Relaxed structures from a DFT study of the coincidence interface of Rh(111) with β-Si3N4(0001)

They can include metastable forms and reference structures, such as a clean host or a free molecule. Learned potentials proposed many of the starting structures, and made any amorphous part.

A slab (N96Rh101Si72), relaxed in r2SCAN with the first 42 atoms held:
269
Lattice="13.4368 0 0 -6.7184 11.6366 0 0 0 31.5294" pbc="T T F"
N 4.478 0.002 24.077
N 11.217 1.041 24.077
N 2.008 1.404 24.077
N 6.928 1.439 24.077
Si 5.168 1.625 24.077
Si -1.179 2.471 24.077
Si 9.445 3.667 24.077
N -2.24 3.881 24.077
N 4.498 4.919 24.077
N 0.209 5.318 24.077
N 8.727 5.283 24.077
Si -1.55 5.504 24.077
Si 5.539 6.35 24.077
Si 2.727 7.545 24.077
N 4.478 7.76 24.077
N -2.22 8.798 24.077
N 2.008 9.162 24.077
N 6.928 9.197 24.077
Si 5.168 9.383 24.077
Si -1.179 10.229 24.077
Si -3.991 11.424 24.077
N 8.957 0.002 25.529
Si 10.708 0.216 25.529
Si 7.896 1.411 25.529
Si 1.549 2.257 25.529
N -0.211 2.443 25.529
N 4.708 2.478 25.529
N 8.937 2.842 25.529
N 2.239 3.881 25.529
Si 3.99 4.095 25.529
Si 1.178 5.29 25.529
Si 8.267 6.136 25.529
N 6.508 6.322 25.529
N -2.01 6.357 25.529
N 2.218 6.721 25.529
N -4.48 7.76 25.529
Si -2.729 7.974 25.529
Si 7.896 9.169 25.529
Si 1.549 10.015 25.529
N -0.211 10.201 25.529
N 4.708 10.236 25.529
N -4.5 10.6 25.529
Rh 0.761 1.586 6.92
Rh 3.458 1.58 6.92
Rh 6.139 1.569 6.92
Rh 8.828 1.585 6.908
Rh 11.511 1.579 6.915
Rh -0.564 3.905 6.931
Rh 2.111 3.9 6.928
Rh 4.798 3.888 6.916
Rh 7.495 3.896 6.919
Rh 10.186 3.906 6.935
Rh -1.91 6.234 6.917
Rh 0.783 6.236 6.928
Rh 3.451 6.221 6.917
Rh 6.149 6.211 6.89
Rh 8.844 6.221 6.916
Rh 4.798 8.546 6.914
Rh -3.25 8.566 6.921
Rh -0.571 8.571 6.939
Rh 2.112 8.558 6.924
Rh 7.484 8.555 6.908
Rh -4.602 10.883 6.914
Rh -1.921 10.889 6.942
Rh 0.758 10.885 6.926
Rh 3.452 10.879 6.913
Rh 6.134 10.877 6.909
Rh 10.165 0.797 9.046
Rh 4.808 5.431 9.04
Rh 7.498 5.446 9.05
Rh 6.149 7.757 9.039
Rh 8.836 7.782 9.033
Rh 7.477 10.101 9.039
Rh 2.096 0.807 9.056
Rh 4.802 0.82 9.093
Rh 7.484 0.815 9.072
Rh 12.847 0.809 9.062
Rh 0.757 3.121 9.087
Rh 3.466 3.109 9.068
Rh 6.142 3.111 9.08
Rh 8.842 3.131 9.068
Rh 11.532 3.113 9.093
Rh -0.553 5.467 9.054
Rh 2.125 5.467 9.075
Rh 10.186 5.465 9.081
Rh -1.908 7.791 9.061
Rh 0.787 7.792 9.111
Rh 3.439 7.774 9.074
Rh -3.272 10.109 9.083
Rh -0.579 10.118 9.1
Rh 2.092 10.101 9.068
Rh 4.785 10.089 9.056
Rh 0.75 0.016 11.198
Rh 3.419 0.046 11.197
Rh 8.817 0.024 11.206
Rh 2.102 2.349 11.244
Rh 10.186 2.333 11.238
Rh 7.513 2.398 11.247
Rh -1.874 4.697 11.188
Rh 0.793 4.686 11.224
Rh 3.467 4.657 11.221
Rh 6.151 4.668 11.216
Rh -3.288 7.033 11.25
Rh -0.559 7.011 11.236
Rh 4.802 6.964 11.174
Rh 7.535 7.03 11.233
Rh 3.425 9.31 11.239
Rh 6.131 9.281 11.205
Rh 4.779 11.632 11.184
Rh 6.137 0.059 11.254
Rh -0.552 2.349 11.35
Rh 8.871 4.692 11.256
Rh -4.605 9.298 11.255
Rh 0.711 9.343 11.301
Rh -1.945 9.352 11.268
Rh 4.786 2.365 11.362
Rh 2.114 6.985 11.354
Rh 6.232 6.23 13.285
Rh -1.923 6.268 13.313
Rh -4.654 10.844 13.327
Rh 6.073 10.822 13.264
Rh 8.865 1.583 13.412
Rh 2.137 3.902 13.377
Rh 10.363 3.85 13.392
Rh 4.717 8.458 13.403
Rh 3.398 10.854 13.381
Rh -1.976 11.041 13.389
Rh 11.474 1.451 13.451
Rh 6.255 1.663 13.458
Rh 7.575 3.935 13.493
Rh 2.009 8.622 13.477
Rh 0.723 10.92 13.466
Rh 3.442 1.73 13.636
Rh -0.395 3.859 13.555
Rh 4.863 3.972 13.602
Rh 3.381 6.143 13.558
Rh 0.731 6.233 13.626
Rh 8.877 6.224 13.581
Rh -3.265 8.589 13.588
Rh -0.637 8.583 13.566
Rh 7.481 8.573 13.587
Rh 0.771 1.441 13.792
N 2.087 1.376 15.427
Si -1.123 2.601 15.445
Si 9.277 3.701 15.42
N 4.481 4.97 15.411
N 0.126 5.28 15.403
N 8.631 5.289 15.415
Si -1.595 5.536 15.423
Si 5.577 6.31 15.433
N -2.176 8.721 15.377
Si 5.257 9.388 15.415
Si -1.135 10.115 15.415
Si -4.043 11.351 15.443
N 11.404 1.128 15.54
N 6.742 1.354 15.489
Si 5.044 1.552 15.483
N 11.067 3.916 15.48
Si 2.778 7.494 15.462
N 4.552 7.777 15.49
N 2.152 9.078 15.501
N 6.977 9.209 15.511
N -2.268 11.494 15.488
Rh 6.301 11.459 15.669
N 8.935 0.011 16.722
N 2.234 3.891 16.727
Si 10.638 0.266 16.845
Si 7.841 1.399 16.783
Si 1.575 2.296 16.833
N 8.879 2.817 16.848
Si 3.96 4.088 16.809
Si 1.178 5.273 16.802
Si 8.233 6.161 16.84
N -4.453 7.735 16.813
Si -2.721 7.917 16.823
Si 1.558 10.003 16.789
N -0.163 2.525 16.905
N 4.614 2.465 16.892
N -2.031 6.339 16.889
N 6.51 6.345 16.893
N 2.232 6.666 16.882
Si 7.967 9.131 16.894
N -0.184 10.149 16.857
N 4.776 10.314 16.86
N -4.478 10.557 16.923
N 11.184 1.052 18.307
N 2.011 1.415 18.292
N 6.927 1.422 18.288
Si 5.184 1.612 18.309
Si -1.202 2.469 18.313
Si 9.427 3.683 18.282
N 11.184 3.87 18.254
N 4.478 4.913 18.28
N 0.219 5.303 18.28
N 8.715 5.288 18.287
Si -1.53 5.477 18.304
Si 5.504 6.341 18.304
Si 2.716 7.575 18.296
N 4.471 7.777 18.253
N -2.226 8.78 18.277
N 2.03 9.192 18.283
N 6.952 9.176 18.325
Si 5.215 9.371 18.322
Si -1.193 10.202 18.286
Si -3.974 11.449 18.323
N -2.228 11.633 18.264
N 8.955 0.002 19.715
Si 7.912 1.418 19.729
Si 1.529 2.271 19.742
N -0.225 2.432 19.745
N 4.716 2.472 19.742
N 8.933 2.851 19.727
N 2.236 3.88 19.712
Si 3.984 4.071 19.733
Si 1.198 5.3 19.729
Si 8.244 6.145 19.738
N -2 6.341 19.736
N 6.489 6.318 19.737
N 2.215 6.738 19.733
N -4.477 7.754 19.736
Si -2.728 7.944 19.733
Si 1.531 10.03 19.731
N -0.22 10.189 19.727
N 4.727 10.237 19.741
Si 10.698 0.197 19.751
Si 7.929 9.174 19.769
N -4.491 10.612 19.754
N 4.482 0.002 21.167
N 11.199 1.032 21.193
N 2.009 1.422 21.189
N 6.944 1.431 21.182
Si 5.193 1.609 21.183
Si -1.208 2.46 21.187
Si 9.446 3.691 21.174
N 11.194 3.878 21.163
N 4.48 4.911 21.182
N 0.225 5.309 21.181
N 8.721 5.295 21.184
Si -1.528 5.484 21.18
Si 5.51 6.339 21.182
Si 2.728 7.576 21.178
N 4.477 7.761 21.162
N -2.231 8.786 21.18
N 2.009 9.182 21.181
N 6.942 9.19 21.201
Si 5.191 9.365 21.188
Si -1.203 10.216 21.174
Si -3.982 11.455 21.191
Si 10.703 0.182 22.643
Si 7.925 1.427 22.636
Si 1.52 2.277 22.639
N -0.224 2.441 22.608
N 4.718 2.469 22.606
N 8.942 2.854 22.603
Si 3.988 4.062 22.636
Si 1.207 5.307 22.635
Si 8.238 6.152 22.637
N -2.001 6.345 22.604
N 6.493 6.319 22.605
N 2.222 6.735 22.604
Si -2.727 7.939 22.635
Si 7.929 9.184 22.646
Si 1.519 10.032 22.636
N -0.225 10.197 22.603
N 4.714 10.226 22.608
N -4.492 10.611 22.61
N 8.955 0.001 22.659
N 2.238 3.882 22.658
N -4.478 7.758 22.663

A slab (N96Rh98Si72), relaxed in r2SCAN with the first 42 atoms held:
266
Lattice="13.4368 0 0 -6.7184 11.6366 0 0 0 31.5294" pbc="T T F"
N 4.479 0.001 24.077
N 11.217 1.04 24.077
N 2.009 1.403 24.077
N 6.928 1.438 24.077
Si 5.169 1.624 24.077
Si -1.179 2.47 24.077
Si 9.446 3.666 24.077
N -2.24 3.88 24.077
N 4.499 4.918 24.077
N 0.21 5.317 24.077
N 8.727 5.282 24.077
Si -1.55 5.503 24.077
Si 5.539 6.349 24.077
Si 2.728 7.545 24.077
N 4.479 7.759 24.077
N -2.22 8.797 24.077
N 2.009 9.161 24.077
N 6.928 9.196 24.077
Si 5.169 9.382 24.077
Si -1.179 10.228 24.077
Si -3.991 11.423 24.077
N 8.958 0.001 25.529
Si 10.709 0.215 25.529
Si 7.897 1.41 25.529
Si 1.549 2.256 25.529
N -0.21 2.442 25.529
N 4.709 2.477 25.529
N 8.937 2.841 25.529
N 2.239 3.88 25.529
Si 3.99 4.094 25.529
Si 1.178 5.289 25.529
Si 8.267 6.135 25.529
N 6.508 6.321 25.529
N -2.01 6.356 25.529
N 2.219 6.72 25.529
N -4.479 7.759 25.529
Si -2.728 7.973 25.529
Si 7.897 9.168 25.529
Si 1.549 10.014 25.529
N -0.21 10.2 25.529
N 4.709 10.235 25.529
N -4.5 10.599 25.529
Rh -2.026 5.772 7.043
Rh 0.676 5.758 7.039
Rh 6.045 5.761 7.035
Rh 8.722 5.755 7.035
Rh -3.36 8.101 7.026
Rh -0.676 8.106 7.046
Rh 2.022 8.091 7.036
Rh 7.377 8.094 7.032
Rh -4.703 10.422 7.043
Rh 0.664 1.1 7.076
Rh 3.349 1.111 7.066
Rh 6.051 1.097 7.071
Rh 8.719 1.098 7.087
Rh 11.412 1.093 7.063
Rh -0.685 3.427 7.055
Rh 2.021 3.417 7.07
Rh 4.7 3.411 7.055
Rh 7.388 3.424 7.059
Rh 10.059 3.419 7.072
Rh 3.362 5.763 7.053
Rh 4.698 8.086 7.051
Rh -2.023 10.421 7.067
Rh 0.661 10.423 7.054
Rh 3.358 10.408 7.064
Rh 6.028 10.411 7.053
Rh 8.73 7.32 9.145
Rh 2.016 0.34 9.203
Rh 4.712 0.337 9.249
Rh 7.383 0.327 9.238
Rh 10.08 0.316 9.221
Rh 12.74 0.326 9.229
Rh 3.377 2.646 9.225
Rh 6.053 2.629 9.214
Rh 8.733 2.646 9.248
Rh 11.411 2.632 9.199
Rh 0.666 2.655 9.211
Rh -0.657 4.993 9.165
Rh 2.03 4.998 9.186
Rh 4.715 4.96 9.185
Rh 7.398 4.967 9.185
Rh 10.068 4.985 9.188
Rh -2.019 7.321 9.17
Rh 0.683 7.315 9.186
Rh 3.342 7.308 9.199
Rh 6.051 7.306 9.183
Rh 2.003 9.64 9.193
Rh 4.696 9.644 9.226
Rh 7.383 9.648 9.172
Rh -3.365 9.653 9.211
Rh -0.691 9.651 9.203
Rh -1.991 4.218 11.274
Rh 0.701 4.235 11.326
Rh 4.712 6.504 11.304
Rh -3.407 6.57 11.326
Rh -0.655 6.568 11.334
Rh 7.435 6.563 11.348
Rh 6.052 8.848 11.349
Rh 0.618 8.868 11.343
Rh -6.046 11.206 11.344
Rh 10.067 1.828 11.435
Rh -0.666 1.853 11.409
Rh 2.032 1.884 11.382
Rh 7.387 1.865 11.441
Rh 3.371 4.209 11.363
Rh 6.06 4.167 11.356
Rh 8.741 4.192 11.422
Rh 3.338 8.847 11.361
Rh -4.705 8.859 11.354
Rh -2.039 8.877 11.378
Rh -3.34 11.206 11.397
Rh -0.675 11.181 11.417
Rh 2.013 11.184 11.406
Rh 4.745 1.886 11.477
Rh 2.024 6.531 11.454
Rh 4.698 11.134 11.477
Rh -2.039 5.835 13.345
Rh 6.182 5.744 13.389
Rh -0.604 3.405 13.471
Rh 10.203 3.427 13.506
Rh 2.009 3.474 13.503
Rh 4.677 7.988 13.451
Rh -4.684 10.427 13.462
Rh 0.543 10.405 13.516
Rh 8.554 1.023 13.644
Rh 11.323 0.987 13.589
Rh 3.345 1.23 13.576
Rh 0.618 5.732 13.623
Rh 8.763 5.81 13.613
Rh 1.828 8.095 13.56
Rh -3.376 8.173 13.617
Rh 6.103 10.413 13.636
Rh 0.687 1.117 13.73
Rh 4.772 3.543 13.746
Rh 3.263 5.757 13.738
Rh -0.814 8.145 13.679
Rh 7.396 8.113 13.675
Rh 7.386 3.294 13.817
Rh 3.324 10.278 13.806
Si -1.114 10.243 15.22
N 4.536 0.076 15.252
N 7.027 1.618 15.263
Si 5.262 1.751 15.276
N -2.162 8.788 15.283
N 1.949 1.289 15.415
N 4.436 4.937 15.405
N 2.25 9.145 15.401
N 6.871 9.206 15.408
Si -3.965 11.372 15.427
Si -1.2 2.468 15.51
Si 9.265 3.72 15.534
N 11.068 3.833 15.53
N 0.118 5.274 15.537
Si -1.58 5.45 15.499
Si 5.594 6.267 15.485
Si 2.826 7.448 15.505
Si 5.123 9.404 15.499
N 11.271 1.088 15.573
N 8.746 5.32 15.555
N 4.567 7.723 15.551
N 2.237 3.845 16.748
N 2.215 11.635 16.74
Si 7.905 1.426 16.789
Si 1.529 2.251 16.817
N 4.741 2.47 16.814
Si 3.968 4.038 16.818
N -4.472 7.805 16.765
Si -2.716 7.964 16.769
Si 7.925 9.201 16.813
Si 1.534 10.021 16.763
N -0.216 10.195 16.76
Si 10.677 0.194 16.869
N -0.192 2.479 16.915
N 8.901 2.831 16.943
Si 1.193 5.256 16.854
Si 8.265 6.21 16.899
N 6.525 6.318 16.931
N -2.051 6.36 16.892
N 2.226 6.678 16.913
N 4.678 10.238 16.933
N -4.44 10.568 16.881
N -2.219 8.788 18.244
Si -1.192 10.212 18.229
N -2.23 11.633 18.221
N 11.186 1.036 18.325
N 2.016 1.413 18.284
N 6.937 1.403 18.259
Si 5.198 1.601 18.258
Si -1.21 2.454 18.328
Si 9.445 3.708 18.339
N -2.239 3.886 18.284
N 4.474 4.895 18.28
N 0.224 5.303 18.316
N 8.743 5.321 18.335
Si -1.525 5.498 18.317
Si 5.5 6.325 18.332
Si 2.714 7.577 18.323
N 4.469 7.755 18.297
N 1.984 9.176 18.256
N 6.947 9.203 18.282
Si 5.195 9.362 18.335
Si -3.97 11.451 18.302
Si 7.914 1.413 19.72
Si 1.53 2.267 19.737
N 4.722 2.459 19.708
N 2.238 3.876 19.724
Si 3.986 4.058 19.732
N -1.994 6.359 19.745
N -4.477 7.768 19.725
Si -2.727 7.958 19.712
Si 7.925 9.185 19.735
Si 1.518 10.029 19.714
N -0.23 10.195 19.694
N -4.488 10.615 19.735
N 2.235 11.633 19.718
Si 10.699 0.188 19.76
N -0.222 2.429 19.753
N 8.927 2.856 19.755
Si 1.2 5.295 19.755
Si 8.248 6.161 19.768
N 6.491 6.317 19.758
N 2.213 6.735 19.753
N 4.716 10.224 19.76
N 4.48 0.002 21.153
N 11.197 1.032 21.201
N 2.011 1.42 21.186
N 6.942 1.426 21.173
Si 5.191 1.605 21.164
Si -1.208 2.459 21.191
Si 9.445 3.694 21.193
N 11.193 3.881 21.173
N 4.484 4.902 21.182
N 0.223 5.305 21.197
N 8.728 5.303 21.204
Si -1.529 5.489 21.186
Si 5.507 6.336 21.193
Si 2.727 7.578 21.188
N 4.475 7.758 21.183
N -2.233 8.792 21.168
N 1.999 9.18 21.172
N 6.945 9.192 21.184
Si 5.192 9.361 21.195
Si -1.204 10.219 21.154
Si -3.983 11.453 21.18
Si 10.703 0.18 22.644
Si 7.922 1.423 22.631
Si 1.521 2.274 22.637
N -0.222 2.44 22.611
N 4.72 2.463 22.598
N 8.938 2.851 22.612
Si 3.99 4.055 22.636
Si 1.209 5.304 22.642
Si 8.239 6.158 22.646
N 6.495 6.32 22.612
N -2 6.35 22.609
N 2.221 6.734 22.61
Si -2.727 7.945 22.628
Si 7.928 9.187 22.636
Si 1.514 10.03 22.63
N -0.229 10.197 22.593
N 4.715 10.225 22.613
N -4.492 10.613 22.605
N 2.24 3.879 22.663
N -4.478 7.763 22.662
N 2.235 11.635 22.66

A slab (N96Rh99Si72), relaxed in r2SCAN with the first 42 atoms held:
267
Lattice="13.4368 0 0 -6.7184 11.6366 0 0 0 31.5294" pbc="T T F"
N 4.479 0 24.077
N 11.218 1.039 24.077
N 2.009 1.402 24.077
N 6.928 1.438 24.077
Si 5.169 1.623 24.077
Si -1.179 2.47 24.077
Si 9.446 3.665 24.077
N -2.239 3.879 24.077
N 4.499 4.918 24.077
N 0.21 5.317 24.077
N 8.728 5.281 24.077
Si -1.549 5.502 24.077
Si 5.54 6.348 24.077
Si 2.728 7.544 24.077
N 4.479 7.758 24.077
N -2.219 8.797 24.077
N 2.009 9.16 24.077
N 6.928 9.195 24.077
Si 5.169 9.381 24.077
Si -1.179 10.227 24.077
Si -3.99 11.423 24.077
N 8.958 0 25.529
Si 10.709 0.214 25.529
Si 7.897 1.409 25.529
Si 1.549 2.255 25.529
N -0.21 2.441 25.529
N 4.709 2.476 25.529
N 8.938 2.84 25.529
N 2.239 3.879 25.529
Si 3.99 4.093 25.529
Si 1.179 5.288 25.529
Si 8.268 6.134 25.529
N 6.508 6.32 25.529
N -2.009 6.355 25.529
N 2.219 6.719 25.529
N -4.479 7.758 25.529
Si -2.728 7.972 25.529
Si 7.897 9.167 25.529
Si 1.549 10.013 25.529
N -0.21 10.199 25.529
N 4.709 10.234 25.529
N -4.499 10.598 25.529
Rh 0.479 1.819 7.002
Rh 3.185 1.806 7.001
Rh 5.869 1.803 6.979
Rh 8.565 1.815 6.997
Rh 11.232 1.806 7.008
Rh -0.839 4.139 7.017
Rh 1.824 4.137 7.005
Rh 4.523 4.126 6.992
Rh 7.222 4.132 6.983
Rh 9.907 4.14 7.012
Rh -2.187 6.465 6.993
Rh 0.493 6.467 7.024
Rh 3.178 6.464 6.995
Rh 5.878 6.456 6.984
Rh 8.561 6.46 6.973
Rh -3.524 8.8 6.985
Rh -0.844 8.808 7.008
Rh 1.832 8.802 7.009
Rh 4.517 8.783 7.001
Rh 7.209 8.798 6.986
Rh -4.878 11.116 6.985
Rh -2.189 11.125 7.004
Rh 0.487 11.122 7.012
Rh 3.18 11.127 7.023
Rh 5.863 11.117 6.996
Rh 1.821 1.039 9.131
Rh 7.221 1.049 9.148
Rh 12.571 1.03 9.147
Rh 4.534 1.055 9.149
Rh 3.185 3.346 9.137
Rh 5.872 3.351 9.133
Rh 8.579 3.373 9.142
Rh 4.523 5.667 9.12
Rh 7.221 5.686 9.115
Rh -2.18 8.022 9.125
Rh 3.161 8.015 9.146
Rh 5.873 8.01 9.139
Rh 8.568 8.017 9.097
Rh -3.538 10.344 9.141
Rh 7.204 10.335 9.121
Rh 9.896 1.038 9.166
Rh 0.482 3.356 9.177
Rh 11.238 3.354 9.177
Rh -0.842 5.689 9.155
Rh 1.835 5.684 9.153
Rh 9.909 5.695 9.152
Rh 0.501 8.031 9.189
Rh -0.84 10.346 9.181
Rh 1.82 10.338 9.155
Rh 4.515 10.325 9.16
Rh 4.517 7.202 11.239
Rh 0.483 0.248 11.289
Rh 11.239 0.209 11.306
Rh 3.164 0.275 11.258
Rh 5.872 0.295 11.308
Rh 8.547 0.261 11.326
Rh 1.839 2.577 11.322
Rh 7.261 2.629 11.301
Rh -2.206 4.9 11.315
Rh 3.182 4.879 11.296
Rh 5.891 4.89 11.288
Rh 8.585 4.928 11.326
Rh -0.835 7.237 11.31
Rh -3.535 7.257 11.312
Rh 7.283 7.268 11.281
Rh -4.864 9.529 11.313
Rh 5.866 9.544 11.334
Rh -2.204 9.579 11.32
Rh 3.143 9.551 11.342
Rh -0.85 2.534 11.361
Rh 4.528 2.598 11.405
Rh 9.897 2.591 11.389
Rh 0.469 4.891 11.36
Rh 1.813 7.228 11.363
Rh 0.447 9.604 11.43
Rh 5.962 6.469 13.293
Rh -2.181 6.47 13.412
Rh -4.913 11.058 13.369
Rh -2.233 11.242 13.418
Rh 11.197 1.633 13.477
Rh 5.943 1.993 13.484
Rh -0.919 4.074 13.481
Rh 1.827 4.131 13.481
Rh 3.09 6.429 13.481
Rh 4.472 8.679 13.485
Rh 1.766 8.869 13.544
Rh 3.115 11.092 13.48
Rh 8.641 1.977 13.578
Rh 4.531 4.232 13.605
Rh 7.337 4.254 13.617
Rh 8.663 6.446 13.572
Rh -0.882 8.75 13.617
Rh 7.271 8.762 13.58
Rh 5.831 11.046 13.571
Rh 3.186 1.924 13.683
Rh 0.469 6.401 13.678
Rh -3.491 8.816 13.659
Rh 0.547 1.744 13.763
Rh 0.411 11.215 13.754
Si 9.41 3.581 15.233
N -2.209 3.891 15.33
N 8.625 5.186 15.263
N 6.799 1.198 15.366
N 1.974 1.422 15.414
Si -1.571 5.566 15.441
N -2.227 8.818 15.384
N 11.316 1.117 15.494
Si 5.039 1.552 15.49
Si -1.075 2.468 15.46
N 4.484 4.992 15.499
N 0.152 5.461 15.48
Si 5.485 6.378 15.474
Si 2.734 7.535 15.509
N 4.482 7.871 15.523
N 1.989 9.053 15.536
N 6.904 9.158 15.52
Si 5.248 9.495 15.502
Si -1.168 10.226 15.466
Si -4.137 11.404 15.462
N -2.352 11.557 15.521
N 8.952 0.003 16.725
Si 7.894 1.397 16.747
Si 8.227 6.11 16.747
N 8.958 7.718 16.741
Si 10.692 0.241 16.823
N 8.913 2.837 16.769
N 2.228 3.903 16.761
Si 3.963 4.09 16.842
Si 1.193 5.315 16.844
Si -2.749 7.935 16.812
Si 1.527 10.026 16.837
Si 1.542 2.315 16.852
N -0.177 2.525 16.928
N 4.663 2.471 16.888
N -2.071 6.346 16.895
N 6.506 6.345 16.869
N 2.26 6.679 16.929
Si 7.926 9.126 16.87
N -0.218 10.194 16.905
N 4.701 10.293 16.917
N -4.535 10.572 16.917
N 6.942 1.435 18.247
Si 9.422 3.682 18.229
N 11.175 3.88 18.237
N 8.701 5.283 18.23
N 4.47 0 18.279
N 11.184 1.056 18.303
N 2.013 1.428 18.296
Si 5.194 1.607 18.311
Si -1.218 2.473 18.318
N 4.487 4.906 18.305
N 0.211 5.317 18.303
Si -1.541 5.482 18.307
Si 5.514 6.336 18.306
Si 2.729 7.582 18.33
N 4.479 7.765 18.278
N -2.254 8.784 18.278
N 2.009 9.186 18.309
N 6.937 9.165 18.32
Si 5.192 9.377 18.321
Si -1.22 10.205 18.318
Si -4.001 11.453 18.321
N 8.95 0.004 19.717
Si 10.697 0.197 19.741
Si 7.916 1.424 19.707
Si 1.523 2.276 19.746
N -0.23 2.441 19.749
N 4.721 2.468 19.742
N 8.93 2.859 19.694
N 2.235 3.883 19.727
Si 3.985 4.07 19.747
Si 1.195 5.303 19.746
Si 8.245 6.139 19.702
N -2.01 6.342 19.741
N 6.495 6.309 19.735
N 8.953 7.75 19.715
Si -2.741 7.942 19.734
Si 1.524 10.032 19.748
N -0.232 10.19 19.746
N 2.217 6.736 19.756
Si 7.916 9.169 19.755
N 4.72 10.235 19.752
N -4.504 10.61 19.753
N 4.476 0.001 21.175
N 11.195 1.033 21.192
N 2.005 1.421 21.19
N 6.945 1.433 21.169
Si 5.194 1.605 21.182
Si -1.212 2.459 21.187
Si 9.443 3.691 21.152
N 11.192 3.877 21.159
N 4.484 4.909 21.191
N 0.22 5.309 21.193
N 8.723 5.296 21.161
Si -1.533 5.482 21.183
Si 5.515 6.337 21.181
Si 2.731 7.576 21.191
N 4.479 7.759 21.173
N -2.24 8.785 21.182
N 2.008 9.181 21.193
N 6.941 9.184 21.199
Si 5.19 9.366 21.189
Si -1.212 10.215 21.186
Si -3.989 11.453 21.19
Si 10.703 0.181 22.639
Si 7.925 1.43 22.627
Si 1.518 2.275 22.639
N -0.225 2.44 22.609
N 4.719 2.466 22.607
N 8.939 2.858 22.593
Si 3.989 4.059 22.639
Si 1.208 5.305 22.639
Si 8.24 6.146 22.624
N -2.004 6.343 22.608
N 6.496 6.315 22.606
N 2.223 6.732 22.612
Si -2.731 7.936 22.636
Si 7.928 9.18 22.642
Si 1.518 10.034 22.64
N -0.226 10.196 22.608
N 4.715 10.225 22.612
N -4.495 10.608 22.612
N 8.954 0.002 22.662
N 2.239 3.879 22.664
N 8.958 7.754 22.659
